Relaxed surfaces of SrPbS2 (I41/amd)

Miller indices refer to the conventional cell with roughly a = 6.0 Å, c = 12.0 Å. A slab's termination, or an adsorbate's site, needn't be the most stable one. Unless it was free, the lattice is the bulk crystal's, which may come from another functional.

A (100) slab (8 Pb, 16 S and 8 Sr atoms), relaxed in r2SCAN+rVV10:
32
Lattice="5.9754 0 0 0 11.9878 0 0 0 24.3631" pbc="T T F"
S 2.988 5.997 7.73
S 0 8.988 7.73
S 2.988 0.076 7.788
S 0 2.921 7.788
Sr 2.988 3.05 7.775
Pb 0 6.1 7.753
Pb 2.988 8.885 7.753
Sr 0 11.935 7.775
S 0 6.013 10.49
S 2.988 8.972 10.49
Pb 2.988 0.001 10.552
Pb 0 2.996 10.552
S 2.988 3.016 10.68
Sr 2.988 6.004 10.668
Sr 0 8.981 10.668
S 0 11.969 10.68
Sr 0 0.01 13.695
Sr 2.988 2.987 13.695
S 2.988 5.975 13.683
S 0 9.01 13.683
Pb 0 5.994 13.811
Pb 2.988 8.99 13.811
S 2.988 0.019 13.873
S 0 2.978 13.873
S 0 0.003 16.633
Pb 2.988 0.106 16.61
Pb 0 2.891 16.61
S 2.988 2.994 16.633
Sr 2.988 5.941 16.588
S 0 6.07 16.575
S 2.988 8.915 16.575
Sr 0 9.044 16.588

A (001) slab (6 Pb, 12 S and 6 Sr atoms), relaxed in r2SCAN+rVV10:
24
Lattice="5.9754 0 0 0 5.9754 0 0 0 30.4018" pbc="T T F"
Sr 0 2.988 7.73
S 2.988 2.988 7.741
S 0 0 7.757
Pb 2.988 0 7.844
Pb 0 0 10.622
S 2.988 0 10.649
S 0 2.988 10.67
Sr 2.988 2.988 10.68
S 0 0 13.742
Sr 2.988 0 13.699
Pb 0 2.988 13.71
S 2.988 2.988 13.673
Sr 0 0 16.703
S 2.988 0 16.659
S 0 2.988 16.729
Pb 2.988 2.988 16.692
Sr 0 2.988 19.722
S 2.988 2.988 19.732
S 0 0 19.753
Pb 2.988 0 19.78
Pb 0 0 22.558
S 2.988 0 22.644
S 0 2.988 22.661
Sr 2.988 2.988 22.672
